Relaxed structures: F-43m AlP(110) on Ibam SiS2(010)

3 cells of AlP(110) on 2 of SiS2(010), with [001] along [001]; the film is strained by +1.1% and −3.7% in the plane and +0.4% along its normal. The learned potential PET-MAD placed the film on the substrate, for up to three pairs of terminations. DFT then relaxed up to 6 Å on each side of the interface, with the rest of the substrate held and the rest of the film rigid, and the same atoms of each slab alone.

The interface (30 Al, 30 P, 32 S and 16 Si atoms), relaxed in r2SCAN+rVV10:
108
Lattice="5.5245 0 0 0 11.1591 0 0 0 51.2" pbc="T T F"
S 2.76 1.646 6.713
S 5.522 3.941 6.717
S 2.76 7.226 6.713
S 5.522 9.521 6.717
Si 1.379 2.792 7.866
Si 4.141 2.793 7.867
Si 1.379 8.371 7.866
Si 4.141 8.373 7.867
S 5.522 1.631 9.003
S 2.759 3.947 9.008
S 5.522 7.211 9.003
S 2.759 9.527 9.008
S 2.762 1.167 11.577
S 0 4.412 11.577
S 2.762 6.747 11.577
S 0 9.992 11.577
Si 1.381 0 12.705
Si 4.143 0 12.705
Si 1.381 5.58 12.705
Si 4.143 5.58 12.705
S 0 1.167 13.833
S 2.762 4.412 13.833
S 0 6.747 13.833
S 2.762 9.992 13.833
S 2.762 1.623 16.323
S 0 3.957 16.323
S 2.762 7.202 16.323
S 0 9.537 16.323
Si 1.381 2.79 17.452
Si 4.143 2.79 17.452
Si 1.381 8.369 17.452
Si 4.143 8.369 17.452
S 0 1.623 18.58
S 2.762 3.957 18.58
S 0 7.202 18.58
S 2.762 9.537 18.58
S 5.363 4.412 21.147
S 0.2 9.995 21.119
S 2.948 1.171 21.151
S 2.581 6.742 21.158
Si 1.206 5.575 22.301
Si 3.973 5.575 22.274
Si 1.573 11.149 22.277
Si 4.341 11.151 22.257
S 0.186 1.131 23.427
S 2.602 4.412 23.424
S 5.339 6.715 23.444
S 2.968 9.981 23.391
P 1.56 2.882 26.667
P 1.581 6.61 26.67
P 1.543 10.319 26.688
Al 2.721 1.018 27.297
Al 2.744 4.742 27.276
Al 2.734 8.472 27.309
Al 0.381 2.881 28.712
Al 0.387 6.606 28.706
Al 0.375 10.326 28.731
P 4.475 1.026 28.821
P 4.488 4.745 28.811
P 4.486 8.463 28.828
P 1.686 2.888 30.721
P 1.686 6.603 30.721
P 1.689 10.326 30.73
Al 3.114 1.029 30.767
Al 3.119 4.746 30.759
Al 3.114 8.462 30.767
P 4.474 1.026 32.688
Al 0.363 2.886 32.688
P 4.474 4.746 32.688
Al 0.363 6.606 32.688
P 4.474 8.466 32.688
Al 0.363 10.325 32.688
Al 3.125 1.026 34.627
P 1.712 2.886 34.626
Al 3.125 4.746 34.627
P 1.712 6.606 34.626
Al 3.125 8.465 34.627
P 1.712 10.326 34.626
P 4.474 1.026 36.565
Al 0.363 2.886 36.565
P 4.474 4.746 36.565
Al 0.363 6.606 36.565
P 4.474 8.466 36.565
Al 0.363 10.325 36.565
Al 3.125 1.026 38.504
P 1.712 2.886 38.504
Al 3.125 4.746 38.504
P 1.712 6.606 38.504
Al 3.125 8.465 38.504
P 1.712 10.326 38.504
Al 0.347 2.888 40.415
Al 0.347 6.608 40.415
Al 0.347 10.328 40.415
P 4.449 1.028 40.459
P 4.449 4.748 40.459
P 4.449 8.468 40.459
P 1.711 2.885 42.355
P 1.711 6.605 42.355
P 1.711 10.325 42.355
Al 3.129 1.025 42.46
Al 3.129 4.745 42.46
Al 3.129 8.464 42.46
Al 5.47 2.886 43.862
Al 5.47 6.606 43.862
Al 5.47 10.325 43.862
P 4.318 1.025 44.499
P 4.318 4.744 44.499
P 4.318 8.464 44.499

The strained slab of F-43m AlP(110) alone (30 Al and 30 P atoms), relaxed in r2SCAN+rVV10:
60
Lattice="5.5245 0 0 0 11.1591 0 0 0 32" pbc="T T F"
P 1.57 2.888 7.079
P 1.571 6.608 7.079
P 1.57 10.328 7.078
Al 2.734 1.028 7.714
Al 2.733 4.748 7.714
Al 2.734 8.468 7.714
Al 0.387 2.888 9.12
Al 0.387 6.608 9.12
Al 0.387 10.327 9.119
P 4.491 1.028 9.231
P 4.491 4.748 9.231
P 4.491 8.467 9.231
P 1.696 2.888 11.128
P 1.696 6.608 11.128
P 1.695 10.328 11.128
Al 3.124 1.028 11.173
Al 3.124 4.748 11.173
Al 3.124 8.468 11.173
P 4.486 1.028 13.092
Al 0.374 2.887 13.092
P 4.486 4.748 13.092
Al 0.374 6.607 13.092
P 4.486 8.468 13.092
Al 0.374 10.327 13.092
Al 3.137 1.028 15.031
P 1.723 2.888 15.031
Al 3.137 4.747 15.031
P 1.723 6.608 15.031
Al 3.137 8.467 15.031
P 1.723 10.327 15.031
P 4.486 1.028 16.97
Al 0.374 2.887 16.97
P 4.486 4.748 16.97
Al 0.374 6.607 16.97
P 4.486 8.468 16.97
Al 0.374 10.327 16.97
Al 3.137 1.028 18.909
P 1.723 2.888 18.908
Al 3.137 4.747 18.909
P 1.723 6.608 18.908
Al 3.137 8.467 18.909
P 1.723 10.327 18.908
Al 0.359 2.89 20.82
Al 0.359 6.609 20.82
Al 0.359 10.329 20.82
P 4.46 1.03 20.864
P 4.46 4.75 20.864
P 4.46 8.469 20.864
P 1.722 2.887 22.76
P 1.722 6.607 22.76
P 1.722 10.326 22.76
Al 3.14 1.027 22.864
Al 3.14 4.746 22.864
Al 3.14 8.466 22.864
Al 5.481 2.887 24.266
Al 5.481 6.607 24.266
Al 5.481 10.327 24.266
P 4.33 1.026 24.904
P 4.33 4.746 24.904
P 4.33 8.466 24.904
